Relaxed point defects in MgBe3Te2Po2 (P-4m2)

Each is one defect in a periodic cell, named by the atoms that it adds and removes. Nearby atoms may have rearranged, and its site needn't be the most stable one. Unless it was free, the lattice is the bulk crystal's, which may come from another functional.

One interstitial H atom (Be48HMg16Po32Te32, charge +1), loosely relaxed in r2SCAN+rVV10:
129
Lattice="8.3316 8.3316 0 -8.3316 8.3316 0 0 0 24.1706" pbc="T T T"
Te 0.006 4.157 0.002
Te -4.176 8.321 0.001
Te -0.014 8.325 0.002
Te 4.153 8.326 0.002
Te 8.322 8.328 0.01
Te -4.164 12.485 0.024
Te 0.014 12.493 0.016
Mg -0.003 2.081 1.787
Mg -4.166 6.234 1.776
Mg -0.006 6.243 1.78
Mg 4.164 6.246 1.786
Mg -4.172 10.398 1.789
Mg -0.004 10.403 1.786
Mg 4.163 10.405 1.784
Mg -0.006 14.578 1.791
Te 2.078 2.079 3.576
Te -2.088 6.245 3.57
Te 2.077 6.245 3.57
Te 6.244 6.247 3.577
Te -2.088 10.411 3.574
Te 2.08 10.412 3.572
Te 6.244 10.411 3.573
Te 2.083 14.577 3.569
Be -2.09 4.163 4.91
Be 2.076 4.164 4.91
Be -6.253 8.327 4.91
Be -2.089 8.328 4.91
Be 2.077 8.328 4.908
Be 6.241 8.33 4.913
Be -2.091 12.494 4.912
Be 2.076 12.496 4.909
Po -0.007 4.163 6.375
Po 4.158 4.162 6.377
Po -4.171 8.327 6.377
Po -0.006 8.328 6.374
Po 4.157 8.328 6.376
Po 8.326 8.327 6.374
Po -0.007 12.494 6.374
Po 4.159 12.494 6.375
Be -0.007 2.078 7.814
Be -4.172 6.244 7.817
Be -0.008 6.245 7.815
Be 4.155 6.245 7.818
Be -4.173 10.411 7.816
Be -0.007 10.411 7.814
Be 4.156 10.411 7.815
Be -0.009 14.576 7.816
Po 2.076 2.079 9.268
Po -2.089 6.244 9.269
Po 2.072 6.243 9.271
Po 6.24 6.245 9.267
Po -2.088 10.412 9.268
Po 2.074 10.409 9.27
Po 6.241 10.408 9.265
Po 2.076 14.576 9.268
Be -2.087 4.157 10.711
Be 2.074 4.159 10.717
Be -6.253 8.328 10.711
Be -2.082 8.329 10.711
Be 2.072 8.327 10.717
Be 6.237 8.327 10.712
Be -2.09 12.495 10.714
Be 2.075 12.494 10.713
Te -0.009 4.155 12.081
Te 4.16 4.162 12.075
Te -4.166 8.332 12.069
Te -0.007 8.327 12.082
Te 4.158 8.328 12.076
Te 8.324 8.328 12.071
Te -0.007 12.494 12.079
Te 4.162 12.486 12.072
Be -0.022 2.066 13.414
Be -4.126 6.243 13.392
Be -0.003 6.241 13.42
Be 4.157 6.245 13.414
Be -4.158 10.413 13.414
Be -0.011 10.411 13.423
Be 4.151 10.407 13.419
Be -0.017 14.585 13.408
Po 2.102 14.534 14.847
Po 2.073 2.103 14.877
Po -2.078 6.242 14.896
Po 2.08 6.242 14.884
Po -2.091 10.409 14.894
Po 2.071 10.41 14.889
Po 6.234 10.409 14.891
Po -2.09 14.567 14.892
Be -5.968 8.334 16.155
Be -2.094 4.158 16.337
Be 2.098 4.177 16.344
Be -2.075 8.327 16.332
Be 2.04 8.323 16.32
Be 6.103 8.317 16.285
Be -2.092 12.486 16.34
Be 2.087 12.479 16.35
H -7.342 7.76 16.768
Po 0.007 4.194 17.778
Po -4.138 8.322 17.825
Po -0.012 8.333 17.797
Po 4.096 8.317 17.805
Po -4.164 12.495 17.795
Po -0.007 12.49 17.793
Po 4.166 12.486 17.793
Po 8.029 8.309 17.989
Be 4.151 10.411 19.249
Be 0.061 2.241 19.333
Be -4.179 6.215 19.27
Be 4.134 6.227 19.27
Be -0.013 6.262 19.266
Be -4.148 10.431 19.264
Be 0.009 10.404 19.264
Be -0.057 14.458 19.367
Te -2.096 6.225 20.605
Te 2.062 6.243 20.61
Te -6.22 10.414 20.622
Te -2.073 10.395 20.605
Te 2.089 10.409 20.61
Te 6.266 10.381 20.582
Te 2.065 14.571 20.611
Te 6.188 6.198 20.664
Mg -2.068 4.145 22.408
Mg 2.097 4.176 22.427
Mg -6.264 8.315 22.423
Mg -2.094 8.308 22.41
Mg 2.07 8.325 22.413
Mg 6.242 8.313 22.43
Mg 2.09 12.482 22.422
Mg -2.08 12.437 22.45
Te -4.148 4.149 24.167

One interstitial H atom (Be48HMg16Po32Te32, charge -1), loosely relaxed in r2SCAN+rVV10:
129
Lattice="8.3316 8.3316 0 -8.3316 8.3316 0 0 0 24.1706" pbc="T T T"
Te -4.166 8.335 0.017
Te 0.014 8.337 0.019
Te 4.195 8.337 0.02
Te -0.008 3.976 0.159
Te -0.008 12.696 0.156
Mg -4.182 6.23 1.781
Mg -0.004 6.187 1.756
Mg 4.172 6.229 1.781
Mg -4.183 10.446 1.778
Mg 4.174 10.449 1.778
Mg -0.004 10.485 1.756
Mg -0.007 1.605 1.882
Mg -0.009 15.069 1.876
H 8.31 8.344 2.66
Te -2.122 2.138 3.6
Te 2.111 2.134 3.6
Te -2.082 6.267 3.566
Te 2.075 6.266 3.565
Te -2.084 10.41 3.563
Te 2.075 10.411 3.562
Te -2.123 14.536 3.6
Te 2.11 14.54 3.597
Be -2.103 4.196 4.911
Be 2.093 4.194 4.91
Be -6.232 8.337 4.867
Be -2.088 8.34 4.902
Be 2.08 8.339 4.901
Be 6.225 8.337 4.865
Be -2.104 12.481 4.911
Be 2.093 12.483 4.909
Po -0.004 0.008 6.332
Po -4.17 4.175 6.397
Po -0.004 4.181 6.378
Po 4.161 4.172 6.397
Po -4.165 8.339 6.384
Po -0.003 8.338 6.378
Po 4.157 8.339 6.383
Po -0.005 12.498 6.377
Be -0.003 2.079 7.793
Be -4.173 6.261 7.825
Be -0.002 6.255 7.82
Be 4.166 6.259 7.823
Be -4.172 10.417 7.824
Be -0.003 10.422 7.819
Be 4.165 10.418 7.822
Be -0.004 14.6 7.793
Po -2.079 2.086 9.27
Po 2.073 2.086 9.272
Po -2.085 6.256 9.278
Po 2.081 6.257 9.277
Po 6.253 6.257 9.272
Po -2.085 10.419 9.278
Po 2.079 10.419 9.278
Po 2.072 14.589 9.272
Be -2.082 4.169 10.722
Be 2.079 4.17 10.722
Be -6.254 8.337 10.721
Be -2.083 8.337 10.726
Be 2.081 8.337 10.726
Be 6.251 8.337 10.721
Be -2.083 12.504 10.722
Be 2.08 12.504 10.723
Te -0.001 0.004 12.082
Te -4.166 4.17 12.083
Te -0.001 4.165 12.086
Te 4.164 4.169 12.083
Te -4.169 8.335 12.081
Te 0 8.335 12.085
Te 4.167 8.333 12.082
Te -0.002 12.505 12.086
Be -0.001 2.08 13.434
Be -4.166 6.253 13.432
Be 0 6.252 13.431
Be 4.165 6.252 13.432
Be -4.166 10.416 13.432
Be -0.001 10.417 13.431
Be 4.165 10.416 13.43
Be -0.001 14.59 13.434
Po -6.25 6.254 14.894
Po -2.081 6.254 14.892
Po 2.081 6.255 14.893
Po 6.248 6.255 14.894
Po -6.249 10.412 14.894
Po -2.082 10.413 14.893
Po 2.081 10.413 14.892
Po 6.247 10.413 14.894
Be -2.078 4.166 16.332
Be 2.079 4.167 16.332
Be -2.078 8.333 16.349
Be 2.078 8.334 16.35
Be -2.079 12.5 16.332
Be 2.08 12.499 16.333
Be -6.241 8.333 16.351
Be 6.241 8.333 16.352
Po 0 0.001 17.793
Po -4.164 4.166 17.766
Po 0.001 4.176 17.787
Po 4.166 4.168 17.766
Po -4.152 8.333 17.807
Po 0 8.332 17.809
Po 4.152 8.332 17.808
Po 0 12.488 17.785
Be -0.001 2.088 19.249
Be 0 14.576 19.247
Be -4.144 6.223 19.252
Be 0.001 6.25 19.281
Be 4.146 6.224 19.255
Be -4.145 10.442 19.252
Be 0.001 10.415 19.281
Be 4.147 10.44 19.254
Te -2.104 2.127 20.563
Te 2.105 2.128 20.559
Te -2.074 6.232 20.632
Te 2.075 6.232 20.633
Te -2.074 10.431 20.631
Te 2.075 10.431 20.632
Te -2.102 14.538 20.561
Te 2.104 14.535 20.557
Mg -6.119 8.331 22.267
Mg 6.155 8.331 22.277
Mg -2.072 8.332 22.422
Mg 2.101 8.332 22.423
Mg -2.01 4.138 22.468
Mg 1.993 4.136 22.466
Mg -2.013 12.525 22.465
Mg 1.995 12.527 22.463
Te -8.309 8.34 23.771
Te 4.153 4.174 24.141
Te 4.154 12.507 24.14

One interstitial H atom (Be48HMg16Po32Te32, atomic moments summing to 0.6 μB), loosely relaxed in r2SCAN+rVV10:
129
Lattice="8.3316 8.3316 0 -8.3316 8.3316 0 0 0 24.1706" pbc="T T T"
Te -0.098 4.147 0.008
Te 4.035 4.152 0.042
Te -8.305 8.313 0
Te 0.022 8.315 0.003
Te 4.175 8.332 0.018
Te -0.096 12.475 0.009
Te 4.032 12.51 0.041
Mg 0 2.064 1.776
Mg 0.007 6.23 1.775
Mg -4.167 6.269 1.79
Mg 4.166 6.251 1.788
Mg -4.168 10.393 1.789
Mg 0.005 10.396 1.778
Mg 4.165 10.413 1.785
Mg 0.003 14.561 1.774
Te -2.076 6.239 3.571
Te 2.082 6.241 3.576
Te -6.25 10.399 3.576
Te -2.08 10.403 3.571
Te 2.086 10.403 3.574
Te 6.249 10.403 3.571
Te -2.076 14.57 3.57
Te 2.08 14.572 3.576
Be -2.073 4.153 4.908
Be 2.091 4.154 4.909
Be -6.247 8.319 4.913
Be -2.077 8.319 4.91
Be 2.086 8.321 4.912
Be 6.252 8.319 4.909
Be -2.074 12.486 4.908
Be 2.089 12.485 4.909
Po 0.01 4.153 6.374
Po -4.159 8.319 6.374
Po 0.005 8.315 6.374
Po 4.171 8.319 6.375
Po -4.157 12.479 6.373
Po 0.008 12.486 6.376
Po 4.174 12.482 6.371
Po 0.006 16.649 6.372
Be 0.011 2.067 7.813
Be -4.155 6.234 7.815
Be 0.009 6.235 7.818
Be 4.175 6.234 7.814
Be -4.155 10.4 7.821
Be 0.014 10.4 7.813
Be 4.174 10.401 7.817
Be 0.014 14.57 7.816
Po -6.234 6.233 9.267
Po -2.073 6.236 9.264
Po 2.093 6.237 9.265
Po -6.241 10.404 9.266
Po -2.064 10.404 9.26
Po 2.092 10.399 9.269
Po 6.263 10.389 9.259
Po -2.069 14.577 9.256
Be -2.057 4.141 10.7
Be 2.098 4.156 10.719
Be -6.231 8.319 10.717
Be -2.07 8.321 10.714
Be 2.09 8.318 10.724
Be 6.26 8.317 10.725
Be -2.063 12.497 10.7
Be 2.094 12.482 10.72
Te 4.198 12.461 12.042
Te 0.01 4.15 12.074
Te -8.316 8.322 12.075
Te -4.147 8.317 12.069
Te 0.007 8.322 12.079
Te 4.174 8.325 12.08
Te -4.135 12.511 12.052
Te 0.005 12.491 12.071
Be 0.017 2.065 13.428
Be -4.128 6.201 13.381
Be 0.01 6.233 13.424
Be 4.182 6.243 13.43
Be -4.132 10.435 13.383
Be 0.009 10.412 13.424
Be 4.179 10.406 13.431
Be 0.018 14.577 13.424
Po -6.194 6.197 14.819
Po -6.197 10.441 14.829
Po -2.071 6.235 14.882
Po 2.087 6.234 14.89
Po -2.072 10.41 14.881
Po 2.085 10.406 14.893
Po 6.258 10.395 14.903
Po -2.07 14.578 14.903
Be -5.939 8.317 16.101
Be 2.086 4.147 16.335
Be -2.092 4.155 16.336
Be -2.05 8.324 16.33
Be 2.034 8.32 16.329
Be 6.123 8.321 16.349
Be -2.091 12.49 16.337
Be 2.088 12.499 16.332
H -7.077 8.291 16.883
Po -0.013 4.14 17.791
Po 4.155 4.161 17.794
Po -4.103 8.323 17.778
Po -0.011 8.324 17.796
Po 4.065 8.323 17.81
Po -0.011 12.508 17.789
Po 4.154 12.482 17.794
Po 7.908 8.325 18.09
Be -4.19 6.241 19.234
Be -0.032 6.232 19.247
Be -4.185 10.404 19.236
Be -0.028 10.416 19.247
Be 4.111 6.23 19.276
Be 4.115 10.415 19.277
Be -0.103 2.136 19.356
Be -0.106 14.512 19.354
Te 2.051 2.064 20.587
Te -2.116 6.244 20.595
Te 2.03 6.229 20.614
Te -2.112 10.402 20.595
Te 2.034 10.415 20.614
Te 2.047 14.579 20.586
Te 6.145 6.181 20.696
Te 6.148 10.464 20.699
Mg 1.986 4.138 22.396
Mg -6.227 8.322 22.394
Mg -2.053 8.323 22.385
Mg 2.101 8.323 22.4
Mg 6.254 8.322 22.418
Mg 1.984 12.507 22.395
Mg -2.216 4.224 22.459
Mg -2.213 12.419 22.46
Te -4.133 8.332 24.162
